Relaxed structures from a DFT study of a Si vacancy near the interface of HfO2/SiO2 on Si0.75Ge0.25(001) strained to Si

They can include metastable forms and reference structures, such as a clean host or a free molecule. Learned potentials proposed many of the starting structures, and made any amorphous part.

A periodic cell (Ge22H4Hf33O130Si99, charge -4), relaxed in r2SCAN:
288
Lattice="10.8885 0 0 0 10.8885 0 1.0626 -0.3853 38.1647" pbc="T T T"
O 2.851 2.77 0.088
O 8.319 8.142 0.142
Si 4.052 3.875 0.249
Si 9.489 9.273 0.232
Si 2.014 7.059 0.314
Si 4.088 9.39 0.317
Si 1.609 1.746 0.354
Si 7.214 6.988 0.437
Si 7.503 1.805 0.516
Si 9.146 3.574 0.516
Si 0.259 8.139 1.523
Ge 2.842 0.06 1.574
Si 5.681 2.788 1.632
Si 8.521 0.056 1.661
Si 3.069 5.509 1.673
Ge 5.602 8.186 1.675
Ge 0.077 2.755 1.786
Ge 8.317 5.398 1.765
Si 4.303 1.393 2.967
Ge 1.554 4.206 3.035
Si 9.827 6.797 2.995
Si 1.535 9.518 3.001
Ge 7.038 9.627 3.012
Si 4.338 6.81 3.148
Si 9.772 1.299 3.202
Si 6.913 4.109 3.165
Si 5.61 0.051 4.402
Ge 2.95 2.752 4.402
Ge 8.404 8.149 4.386
Si 2.916 8.201 4.419
Si 0.266 -0.044 4.494
Si 8.347 2.727 4.452
Si 0.22 5.524 4.479
Si 5.647 5.476 4.561
Si 1.592 1.364 5.835
Si 6.976 1.388 5.782
Si 9.723 4.112 5.813
Si 4.185 4.183 5.85
Si 1.645 6.786 5.819
Si 4.349 9.515 5.806
Si 9.756 9.519 5.802
Si 6.981 6.902 5.874
Ge 5.58 2.763 7.147
Si 2.998 0.014 7.172
Ge 8.342 -0.007 7.161
Si 0.227 2.762 7.187
Si 8.367 5.517 7.179
Ge 0.223 8.121 7.173
Si 5.473 8.039 7.303
Ge 3.168 5.735 7.387
Si 9.738 1.378 8.497
Si 1.613 4.186 8.457
Si 6.942 9.482 8.483
Si 4.294 1.379 8.595
Ge 6.814 4.308 8.555
Si 9.724 6.807 8.608
Ge 1.738 9.403 8.562
Si 11.088 -0.054 9.883
Si 5.699 0.003 9.91
Si 2.927 2.829 9.869
Ge 8.291 2.766 9.922
Si 11.129 5.439 9.918
Si 5.299 5.778 9.92
Ge 3.318 7.825 9.903
Si 8.323 8.197 9.914
Si 1.555 1.397 11.089
Si 9.695 4.132 11.244
Si 4.282 4.16 11.336
Si 1.61 6.796 11.298
Si 6.921 6.846 11.255
Si 4.389 9.51 11.262
Si 9.688 9.536 11.32
Si 6.985 1.348 11.369
Ge 2.942 0.078 12.458
Ge 11.039 2.65 12.508
Ge 8.3 5.477 12.647
Si 11.102 8.171 12.634
Si 5.638 2.742 12.722
Si 2.938 5.507 12.736
Si 8.335 -0.018 12.78
Ge 5.71 8.22 12.782
Si 1.633 9.587 13.848
Ge 1.519 4.047 13.896
Si 4.263 1.325 14.029
Si 9.722 6.853 14.036
Si 9.762 1.323 14.05
Si 6.96 4.104 14.126
Si 4.234 6.908 14.179
Ge 7.046 9.549 14.38
Si 2.618 2.48 15.22
Si 10.874 5.209 15.211
Si 0.535 0.159 15.282
Si 8.678 2.972 15.294
Si 3.251 8.766 15.331
Si 5.837 5.758 15.446
Si 5.037 10.434 15.388
Si 8.258 7.833 15.624
O 1.568 1.34 15.757
O 9.764 4.114 15.795
O 7.069 6.744 15.88
H 0.749 5.828 16.317
O 8.125 2.203 16.629
O 3.059 3.288 16.562
O 11.162 10.213 16.68
H 5.231 0 16.797
O 2.458 8.635 16.798
O 5.138 5.396 16.879
O 8.903 8.049 17.127
Si 1.262 9.345 17.657
Si 7.849 2.695 18.148
Si 2.589 3.368 18.108
O 6.468 3.539 18.096
O 1.064 3.963 18.224
O 10.031 5.885 18.163
Si 5.314 4.656 18.297
Si 9.787 7.475 18.372
O 11.222 8.226 18.366
O 9.228 3.434 18.622
O 2.675 1.888 18.72
O 3.818 4.21 18.778
Si 10.494 4.463 18.811
O 1.949 10.261 18.795
O 7.475 1.442 19.067
O 5.921 5.589 19.47
Si 2.063 0.739 19.663
O 9.02 7.718 19.799
O 0.559 1.248 20.026
O 6.66 10.034 20.093
Si 7.544 0.488 20.364
O 10.696 4.691 20.381
O 9.141 0.194 20.55
O 2.935 0.55 20.994
Si 6.345 5.191 20.993
Si 10.385 0.985 21.195
O 7.79 4.509 21.201
Si 9.186 7.963 21.407
O 4.097 8.148 21.391
Hf 5.925 8.826 21.466
O 5.259 4.125 21.591
O 7.087 1.176 21.738
O 3.216 5.714 21.734
O 6.335 6.637 21.738
O 10.371 8.899 21.78
O 9.999 2.371 22.012
Hf 9.656 4.418 21.984
O 9.306 6.536 22.236
O 7.838 8.53 22.196
O 2.81 3.127 22.291
Si 3.844 4.352 22.317
Si 3.129 7.232 22.316
O 1.627 7.721 22.254
O 11.038 0.239 22.474
O 5.306 10.25 22.743
Hf 3.171 0.955 22.925
O 11.234 4.759 23.267
Hf 0.771 9.19 23.275
Hf 7.567 6.668 23.522
O 2.632 9.951 23.453
Hf 6.598 0.889 23.647
O 4.878 1.954 23.674
O 1.593 1.766 23.864
O 3.619 7.248 23.917
O 3.803 4.586 23.981
O 6.42 5.042 23.982
Hf 10.432 1.506 24.096
O 8.399 2.015 24.132
O 8.813 4.849 24.1
Hf 1.819 3.791 24.268
O 5.988 7.688 24.343
Hf 4.622 9.299 24.573
Hf 10.401 6 24.849
O 11.458 7.796 24.785
O 8.775 7.432 24.948
O 6.528 10.2 24.929
O 10.663 10.606 24.91
Hf 4.974 5.967 25.1
O 3.775 0.351 25.234
Hf 7.439 3.617 25.17
O 10.987 3.026 25.388
O 1.365 5.439 25.54
O 6.516 1.737 25.643
Hf 4.484 2.241 25.821
O 2.662 3.047 26.03
O 3.372 8.664 26.043
O 5.531 4.054 26.106
Hf 1.976 7.248 26.276
O 6.706 6.271 26.474
O 3.691 6.064 26.659
O 8.609 9.73 26.709
O 9.887 6.007 26.768
Hf 8.324 7.62 26.949
Hf 10.473 10.409 26.949
Hf 6.586 10.605 26.9
O 1.54 0.758 27.071
O 7.975 3.745 27.053
O 1.163 9.069 27.127
Hf 3.12 10.384 27.075
O 9.96 1.454 27.205
Hf 0.948 2.664 27.285
O 4.688 1.095 27.525
O 6.656 8.714 27.774
Hf 6.507 4.954 28.024
O 7.244 1.127 28.323
O 1.816 6.798 28.294
O 9.928 7.901 28.272
O 10.381 3.88 28.37
Hf 8.843 2.466 28.507
O 2.244 3.74 28.491
Hf 3.383 5.431 28.65
O 4.885 3.772 28.676
O 8.047 6.108 28.715
Hf 9.982 5.829 28.908
O 5.194 6.426 28.99
O 2.766 9.646 29.054
O 10.569 10.326 29.076
Hf 11.666 8.51 29.178
Hf 5.582 1.917 29.287
Hf 5.789 8.33 29.525
O 0.909 1.849 29.564
O 7.277 3.455 29.551
O 5.394 10.456 29.735
O 3.744 1.492 30.086
O 11.03 6.928 30.348
O 9.238 1.865 30.431
Hf 2.354 2.94 30.368
O 2.888 5.107 30.547
O 7.367 8.157 30.576
Hf 3.616 10.344 30.666
Hf 10.867 0.487 30.755
O 9.529 4.635 30.932
O 4.443 8.486 31.091
O 0.884 9.362 31.091
O 5.839 2.52 31.401
Hf 7.902 3.232 31.523
O 1.951 0.845 31.778
O 1.055 3.681 31.832
Si 10.569 4.481 32.145
Si 7.693 8.404 32.13
O 7.083 4.934 32.245
O 3.493 3.376 32.253
Hf 11.145 7.851 32.315
O 2.387 7.206 32.426
O 9.154 7.862 32.43
O 9.863 0.113 32.476
O 7.44 9.961 32.474
Hf 2.498 5.175 32.611
Si 4.833 2.603 32.677
O 7.783 1.719 32.807
O 11.222 5.793 32.819
O 3.222 9.833 32.881
O 6.495 7.596 32.975
Si 8.382 0.258 33.091
O 4.269 1.121 33.074
O 4.728 5.935 33.106
Hf 4.055 7.945 33.113
Si 2.758 0.471 33.154
O 9.771 3.562 33.256
Si 6.376 5.932 33.264
O 5.435 3.323 34.02
O 11.204 8.709 34.12
O 1.934 0.775 34.479
O 2.446 5.185 34.585
O 8.226 0.059 34.716
O 7.189 5.817 34.681
Si 9.981 3.419 34.906
O 3.418 7.601 34.987
O 11.508 2.87 35.249
O 8.79 2.489 35.447
O 9.265 7.45 35.424
O 3.482 2.545 35.503
Si 5.107 2.807 35.547
O 9.634 4.895 35.458
Si 10.765 8.121 35.544
Si 1.959 1.948 35.606
Si 8.487 6.046 35.643
Si 2.449 6.434 35.608
Si 7.792 1.232 35.737
O 6.183 1.572 35.692
O 11.826 6.954 35.904
O 5.438 3.801 36.799
O 10.823 9.196 36.793
O 1.871 1.249 37.064
O 2.863 5.86 37.078
O 7.867 5.982 37.142
O 8.115 0.758 37.237
H 5.802 9.578 37.272
H 10.706 3.62 37.361
O 4.044 7.903 37.989

A periodic cell (Ge22H4Hf33O130Si99, charge -3, net moment 1 μB), relaxed in r2SCAN:
288
Lattice="10.8885 0 0 0 10.8885 0 1.0626 -0.3853 38.1647" pbc="T T T"
O 2.844 2.775 0.052
O 8.318 8.145 0.103
Si 4.042 3.88 0.238
Si 9.478 9.285 0.216
Si 1.6 1.758 0.343
Si 2.004 7.076 0.317
Si 4.081 9.399 0.309
Si 7.206 7.001 0.423
Si 7.495 1.817 0.511
Si 9.137 3.583 0.507
Si 0.248 8.154 1.517
Ge 2.832 0.069 1.563
Si 5.67 2.796 1.624
Si 8.511 0.062 1.651
Si 3.061 5.515 1.663
Ge 5.597 8.196 1.666
Ge 0.07 2.766 1.776
Ge 8.307 5.408 1.752
Si 4.295 1.399 2.96
Ge 1.551 4.211 3.031
Si 9.818 6.804 2.986
Si 1.529 9.527 2.996
Ge 7.034 9.631 3.007
Si 4.335 6.814 3.138
Si 9.768 1.304 3.191
Si 6.908 4.116 3.157
Si 5.606 0.057 4.395
Si 8.343 2.731 4.445
Ge 2.946 2.757 4.4
Si 2.912 8.204 4.411
Ge 8.398 8.152 4.384
Si 0.261 -0.038 4.49
Si 0.214 5.53 4.47
Si 5.642 5.48 4.556
Si 1.59 1.367 5.833
Si 6.973 1.39 5.778
Si 9.721 4.114 5.808
Si 4.184 4.187 5.85
Si 1.641 6.788 5.812
Si 4.347 9.518 5.799
Si 9.752 9.522 5.799
Si 6.976 6.903 5.874
Ge 5.579 2.764 7.146
Si 2.997 0.014 7.169
Ge 8.338 -0.008 7.16
Si 0.227 2.763 7.185
Si 8.366 5.517 7.177
Ge 0.221 8.123 7.17
Si 5.466 8.043 7.299
Ge 3.161 5.74 7.384
Si 9.742 1.373 8.495
Si 1.617 4.182 8.459
Si 6.942 9.477 8.485
Si 4.297 1.375 8.595
Ge 6.819 4.302 8.556
Si 9.728 6.803 8.607
Ge 1.742 9.398 8.559
Si 11.093 -0.06 9.883
Si 5.7 -0.002 9.914
Si 2.932 2.822 9.872
Ge 8.298 2.757 9.922
Si 11.132 5.434 9.921
Si 5.312 5.762 9.936
Ge 3.33 7.809 9.889
Si 8.326 8.189 9.917
Si 1.563 1.384 11.095
Si 9.705 4.119 11.248
Si 4.289 4.148 11.346
Si 1.622 6.787 11.297
Si 6.931 6.835 11.265
Si 4.391 9.496 11.261
Si 9.697 9.526 11.323
Si 6.994 1.339 11.37
Ge 2.942 0.056 12.466
Ge 11.054 2.64 12.517
Si 11.114 8.16 12.638
Si 5.647 2.728 12.727
Si 2.946 5.5 12.742
Ge 8.308 5.457 12.651
Si 8.347 -0.027 12.782
Ge 5.714 8.213 12.785
Ge 1.537 4.034 13.91
Si 1.637 9.569 13.874
Si 4.275 1.305 14.026
Si 9.733 6.832 14.031
Si 9.778 1.308 14.057
Si 6.971 4.085 14.139
Si 4.239 6.903 14.188
Ge 7.058 9.539 14.38
Si 2.639 2.459 15.224
Si 10.884 5.193 15.217
Si 0.545 0.149 15.307
Si 8.697 2.953 15.303
Si 5.847 5.75 15.441
Si 3.265 8.762 15.356
Si 5.053 10.424 15.394
Si 8.268 7.814 15.611
O 1.582 1.331 15.772
O 9.777 4.099 15.817
O 7.077 6.733 15.896
H 0.756 5.819 16.323
O 8.172 2.167 16.649
O 3.101 3.238 16.583
O 11.186 10.228 16.731
H 5.246 -0.002 16.802
O 2.491 8.66 16.846
O 5.138 5.392 16.878
O 8.931 8.021 17.116
Si 1.282 9.352 17.699
Si 7.872 2.677 18.149
Si 2.623 3.325 18.121
O 6.499 3.532 18.064
O 1.093 3.917 18.235
O 10.065 5.858 18.179
Si 5.331 4.629 18.274
Si 9.813 7.45 18.353
O 11.238 8.215 18.39
O 9.247 3.409 18.659
O 2.722 1.86 18.773
O 3.845 4.186 18.791
Si 10.527 4.43 18.81
O 1.95 10.241 18.883
O 7.442 1.456 19.1
O 5.955 5.546 19.462
Si 2.103 0.73 19.735
O 9.014 7.676 19.782
O 0.611 1.279 20.104
O 6.703 10.002 20.102
Si 7.574 0.476 20.364
O 10.75 4.671 20.385
O 9.18 0.208 20.492
Si 6.403 5.147 20.971
O 2.955 0.549 21.085
Si 10.385 0.996 21.208
O 7.849 4.499 21.248
Si 9.225 7.939 21.37
Hf 6.024 8.751 21.451
O 5.301 4.119 21.607
O 6.398 6.62 21.676
O 10.413 8.889 21.695
O 7.173 1.112 21.783
O 3.28 5.709 21.86
O 10.001 2.373 22.049
Hf 9.749 4.42 22.002
O 4.16 8.188 22.038
O 9.348 6.54 22.244
O 7.889 8.529 22.196
O 2.855 3.114 22.327
O 1.562 7.643 22.314
Si 3.912 4.313 22.382
O 10.946 0.214 22.512
Si 3.028 7.144 22.537
O 5.457 10.202 22.713
Hf 3.17 1.063 23.024
O 11.303 4.753 23.325
Hf 0.701 9.198 23.268
O 2.577 9.914 23.437
Hf 7.6 6.604 23.491
O 5.04 1.935 23.612
Hf 6.639 0.792 23.67
O 1.502 1.773 23.861
O 3.886 4.527 24.049
O 6.471 4.991 23.994
Hf 10.402 1.498 24.128
O 8.858 4.842 24.121
O 8.399 1.977 24.159
O 3.358 7.17 24.211
O 5.89 7.59 24.188
Hf 4.438 9.169 24.248
Hf 1.873 3.725 24.383
O 11.462 7.797 24.806
Hf 10.452 5.988 24.892
O 8.731 7.44 24.942
O 10.612 10.561 24.91
O 3.701 0.348 25.131
O 6.179 10.122 25.054
Hf 7.481 3.577 25.172
Hf 5.043 5.921 25.153
O 10.967 3.039 25.447
O 1.386 5.465 25.642
O 6.557 1.658 25.678
Hf 4.471 2.257 25.688
O 5.586 4.028 26.13
O 2.65 3.007 26.178
Hf 2.149 7.313 26.168
O 3.693 8.787 26.16
O 6.683 6.297 26.489
O 3.763 6.037 26.683
O 8.546 9.784 26.68
O 9.788 5.999 26.77
Hf 6.737 -0.213 26.904
Hf 8.279 7.607 26.924
O 1.411 0.758 27.008
O 1.258 9.11 27.018
Hf 10.48 10.388 26.953
Hf 3.015 10.512 27.013
O 7.981 3.763 27.061
O 9.883 1.426 27.215
Hf 0.905 2.703 27.344
O 4.666 0.888 27.461
O 6.453 8.831 27.714
Hf 6.483 4.925 28.042
O 9.96 7.979 28.149
O 1.931 6.91 28.233
O 7.221 1.146 28.354
O 10.344 3.912 28.375
Hf 8.836 2.493 28.524
O 2.162 3.841 28.53
O 4.852 3.726 28.657
Hf 3.369 5.475 28.664
O 8.01 6.185 28.698
Hf 9.937 5.863 28.887
O 5.213 6.411 29.014
O 2.757 9.734 28.988
O 10.601 10.334 29.049
Hf 0.831 8.521 29.12
Hf 5.537 1.898 29.314
O 0.905 1.87 29.516
O 7.263 3.484 29.549
Hf 5.738 8.349 29.537
O 5.368 10.502 29.814
O 3.684 1.517 30.036
O 11.037 6.958 30.26
O 9.251 1.888 30.426
Hf 2.332 2.99 30.369
O 7.36 8.232 30.515
O 2.905 5.142 30.563
Hf 10.877 0.499 30.739
Hf 3.559 10.368 30.658
O 9.506 4.674 30.902
O 4.366 8.482 31.039
O 0.939 9.371 31.039
O 5.816 2.512 31.378
Hf 7.893 3.249 31.532
O 1.925 0.868 31.763
O 1.027 3.705 31.814
Si 10.544 4.515 32.119
Si 7.69 8.42 32.084
O 3.475 3.386 32.237
O 7.047 4.936 32.224
O 9.154 7.865 32.343
Hf 11.149 7.885 32.292
O 9.854 0.097 32.43
O 2.367 7.223 32.424
O 7.435 9.963 32.471
Hf 2.486 5.194 32.623
Si 4.813 2.609 32.666
O 7.78 1.715 32.772
O 11.206 5.83 32.776
O 6.484 7.599 32.899
O 3.19 9.847 32.859
O 4.245 1.124 33.035
Si 8.382 0.259 33.078
Si 2.732 0.485 33.147
O 4.707 5.957 33.099
Hf 4.031 7.963 33.114
O 9.736 3.596 33.222
Si 6.356 5.947 33.243
O 5.425 3.326 33.998
O 11.171 8.735 34.083
O 1.907 0.79 34.463
O 2.428 5.205 34.582
O 8.24 0.079 34.699
O 7.172 5.851 34.651
Si 9.96 3.444 34.886
O 3.398 7.619 34.968
O 11.49 2.891 35.205
O 8.762 2.516 35.407
O 9.619 4.926 35.418
O 9.241 7.479 35.38
O 3.467 2.555 35.463
Si 5.095 2.81 35.535
Si 10.738 8.151 35.522
Si 1.94 1.968 35.593
Si 8.47 6.074 35.625
Si 2.425 6.456 35.61
Si 7.784 1.248 35.724
O 6.172 1.572 35.657
O 11.8 6.98 35.857
O 5.43 3.805 36.778
O 10.807 9.218 36.768
O 1.852 1.274 37.046
O 2.831 5.886 37.072
O 7.855 6.001 37.118
O 8.113 0.782 37.218
H 10.679 3.617 37.338
H 5.794 9.584 37.26
O 4.041 7.908 37.972

A periodic cell (Ge22H4Hf33O130Si99, charge -2), relaxed in r2SCAN:
288
Lattice="10.8885 0 0 0 10.8885 0 1.0626 -0.3853 38.1647" pbc="T T T"
O 2.843 2.768 0.03
O 8.318 8.139 0.086
Si 4.042 3.871 0.241
Si 9.479 9.278 0.224
Si 1.602 1.75 0.342
Si 2.003 7.067 0.325
Si 4.076 9.388 0.3
Si 7.21 6.995 0.425
Si 7.496 1.811 0.516
Si 9.136 3.577 0.501
Si 0.247 8.148 1.52
Ge 2.833 0.06 1.558
Si 5.669 2.788 1.624
Si 8.51 0.056 1.653
Si 3.062 5.507 1.666
Ge 5.595 8.191 1.658
Ge 0.071 2.763 1.77
Ge 8.312 5.403 1.751
Si 4.292 1.393 2.958
Ge 1.548 4.206 3.03
Si 9.817 6.8 2.989
Si 1.529 9.525 2.994
Ge 7.03 9.626 3.005
Si 4.336 6.811 3.136
Si 9.768 1.303 3.188
Si 6.908 4.113 3.152
Si 5.604 0.053 4.394
Si 8.342 2.73 4.441
Ge 2.943 2.752 4.396
Si 2.912 8.203 4.407
Ge 8.397 8.151 4.381
Si 0.26 -0.038 4.487
Si 0.214 5.527 4.471
Si 5.644 5.478 4.551
Si 1.587 1.367 5.831
Si 6.971 1.39 5.772
Si 9.718 4.114 5.805
Si 4.183 4.185 5.841
Si 1.641 6.791 5.809
Si 4.343 9.516 5.797
Si 9.75 9.523 5.795
Si 6.975 6.902 5.869
Ge 5.577 2.765 7.14
Si 2.995 0.016 7.166
Ge 8.336 -0.005 7.154
Si 0.224 2.766 7.181
Si 8.364 5.519 7.174
Ge 0.219 8.125 7.165
Si 5.467 8.042 7.294
Ge 3.165 5.739 7.374
Si 9.735 1.379 8.491
Si 1.613 4.189 8.453
Ge 6.811 4.31 8.549
Si 6.937 9.483 8.479
Si 4.292 1.381 8.59
Si 9.722 6.81 8.602
Ge 1.736 9.404 8.556
Si 11.087 -0.051 9.88
Si 5.696 0.006 9.907
Si 2.926 2.831 9.866
Ge 8.29 2.768 9.916
Si 11.129 5.443 9.913
Si 5.296 5.78 9.918
Ge 3.317 7.823 9.897
Si 8.322 8.2 9.91
Si 1.554 1.397 11.09
Si 9.699 4.132 11.238
Si 4.28 4.162 11.335
Si 1.61 6.797 11.297
Si 6.919 6.849 11.252
Si 4.385 9.511 11.258
Si 9.688 9.539 11.319
Si 6.986 1.35 11.364
Ge 2.937 0.074 12.458
Ge 11.043 2.655 12.51
Ge 8.303 5.477 12.636
Si 11.103 8.173 12.634
Si 5.639 2.742 12.716
Si 2.937 5.508 12.736
Si 8.338 -0.012 12.778
Ge 5.707 8.224 12.778
Ge 1.523 4.049 13.907
Si 1.63 9.586 13.86
Si 4.267 1.323 14.022
Si 9.719 6.851 14.031
Si 9.766 1.328 14.053
Si 6.968 4.103 14.119
Si 4.232 6.911 14.178
Ge 7.045 9.555 14.373
Si 2.625 2.473 15.215
Si 10.87 5.212 15.213
Si 0.538 0.168 15.288
Si 8.686 2.98 15.295
Si 3.256 8.77 15.337
Si 5.847 5.761 15.424
Si 5.039 10.437 15.387
Si 8.249 7.835 15.607
O 1.576 1.342 15.781
O 9.766 4.119 15.83
O 7.065 6.747 15.905
H 0.735 5.838 16.325
O 8.136 2.212 16.647
O 3.089 3.259 16.576
O 11.166 10.235 16.709
H 5.23 0.003 16.799
O 2.473 8.652 16.828
O 5.147 5.372 16.863
O 8.901 8.054 17.126
Si 1.265 9.355 17.661
Si 2.603 3.363 18.103
O 6.47 3.522 18.149
Si 7.863 2.699 18.152
O 1.075 3.954 18.23
O 10.032 5.894 18.199
Si 5.312 4.643 18.272
Si 9.79 7.489 18.351
O 11.221 8.242 18.394
O 9.233 3.438 18.667
O 2.689 1.902 18.775
O 3.821 4.218 18.793
Si 10.509 4.462 18.794
O 1.94 10.255 18.843
O 7.5 1.453 19.104
O 5.925 5.587 19.456
Si 2.054 0.744 19.675
O 9.011 7.734 19.8
O 11.441 1.269 20.056
O 6.668 10.055 20.15
Si 7.535 0.532 20.408
O 10.738 4.688 20.381
O 9.121 0.227 20.653
O 2.907 0.553 21.04
Si 6.378 5.175 20.953
Si 10.392 1.017 21.227
O 7.825 4.524 21.242
Si 9.195 7.974 21.388
Hf 5.999 8.774 21.46
O 5.28 4.141 21.597
O 6.373 6.639 21.681
O 7.054 1.213 21.79
O 3.246 5.743 21.83
O 10.353 8.94 21.785
Hf 9.718 4.448 21.973
O 10.028 2.398 22.079
O 4.146 8.216 22.057
O 9.325 6.561 22.245
O 7.849 8.545 22.219
O 2.842 3.129 22.328
Si 3.884 4.348 22.349
O 1.546 7.683 22.321
O 11.065 0.271 22.505
Si 3.01 7.17 22.537
O 5.404 10.25 22.732
Hf 3.133 1.018 22.937
O 11.286 4.797 23.309
Hf 0.693 9.223 23.297
Hf 7.578 6.611 23.489
O 2.589 9.939 23.457
Hf 6.574 0.836 23.678
O 4.894 1.935 23.733
O 1.59 1.802 23.905
O 3.838 4.58 24.01
O 6.464 4.985 23.983
Hf 10.433 1.527 24.123
O 8.854 4.848 24.12
O 8.404 1.96 24.167
O 3.343 7.188 24.212
O 5.878 7.593 24.21
Hf 1.841 3.815 24.335
Hf 4.442 9.176 24.284
O 11.458 7.815 24.83
Hf 10.424 6.018 24.892
O 8.723 7.436 24.946
O 10.632 10.587 24.899
O 6.219 10.134 25.048
Hf 5.036 5.904 25.147
O 3.715 0.32 25.224
Hf 7.498 3.588 25.173
O 10.995 3.058 25.423
O 1.375 5.466 25.627
O 6.573 1.657 25.697
Hf 4.534 2.178 25.872
O 2.713 2.998 26.063
O 5.583 3.993 26.095
Hf 2.155 7.301 26.175
O 3.714 8.756 26.19
O 6.696 6.258 26.486
O 3.756 6.005 26.669
O 8.598 9.756 26.682
O 9.787 5.984 26.768
Hf 6.813 -0.254 26.912
Hf 8.295 7.572 26.942
O 1.454 0.759 27.008
O 1.281 9.106 27.032
Hf 10.518 10.403 26.956
O 7.993 3.744 27.064
Hf 3.019 10.457 27.068
O 9.921 1.436 27.195
Hf 0.939 2.699 27.324
O 4.692 0.878 27.511
O 6.485 8.81 27.715
Hf 6.509 4.902 28.054
O 1.95 6.894 28.233
O 9.971 7.937 28.177
O 7.263 1.125 28.346
O 10.388 3.902 28.356
Hf 8.876 2.482 28.541
O 2.238 3.781 28.479
O 4.903 3.666 28.622
Hf 3.381 5.457 28.661
O 8.021 6.164 28.706
Hf 9.953 5.841 28.915
O 5.225 6.38 29.007
O 2.769 9.714 29.033
O 10.617 10.322 29.035
Hf 0.831 8.498 29.145
Hf 5.596 1.871 29.369
O 0.921 1.856 29.5
O 7.301 3.461 29.561
Hf 5.758 8.322 29.55
O 5.413 10.486 29.825
O 3.722 1.501 30.043
O 11.07 6.92 30.265
O 9.28 1.871 30.428
Hf 2.35 2.961 30.364
O 2.9 5.099 30.54
O 7.376 8.196 30.521
Hf 3.609 10.359 30.688
Hf 10.897 0.478 30.75
O 9.537 4.661 30.884
O 4.397 8.465 31.041
O 0.905 9.347 31.049
O 5.841 2.505 31.391
Hf 7.925 3.238 31.563
O 1.942 0.845 31.75
O 1.043 3.673 31.808
Si 10.566 4.493 32.112
Si 7.706 8.388 32.094
O 3.492 3.366 32.227
O 7.063 4.924 32.219
O 9.168 7.822 32.342
Hf 11.161 7.86 32.323
O 9.873 0.088 32.432
O 2.387 7.199 32.414
O 7.463 9.936 32.463
Hf 2.506 5.171 32.634
Si 4.826 2.591 32.675
O 7.791 1.685 32.762
O 11.229 5.801 32.776
O 3.198 9.825 32.85
O 6.491 7.579 32.903
O 4.257 1.095 33.008
Si 8.399 0.234 33.085
Si 2.739 0.465 33.148
O 4.716 5.933 33.09
Hf 4.043 7.938 33.133
O 9.73 3.579 33.197
Si 6.366 5.925 33.249
O 5.435 3.309 33.999
O 11.175 8.725 34.089
O 1.91 0.773 34.455
O 2.438 5.188 34.58
O 8.245 0.058 34.7
O 7.176 5.83 34.653
Si 9.961 3.425 34.879
O 3.402 7.594 34.967
O 11.494 2.875 35.176
O 3.472 2.537 35.438
O 8.76 2.496 35.382
O 9.623 4.912 35.392
O 9.244 7.464 35.369
Si 5.1 2.793 35.544
Si 10.738 8.138 35.534
O 6.174 1.551 35.647
Si 1.943 1.954 35.59
Si 8.476 6.058 35.628
Si 2.425 6.434 35.621
Si 7.787 1.229 35.727
O 11.8 6.959 35.84
O 5.435 3.793 36.774
O 10.817 9.206 36.769
O 1.853 1.266 37.038
O 2.827 5.867 37.077
O 7.867 5.982 37.117
O 8.121 0.775 37.217
H 5.783 9.571 37.245
H 10.667 3.599 37.322
O 4.035 7.895 37.96
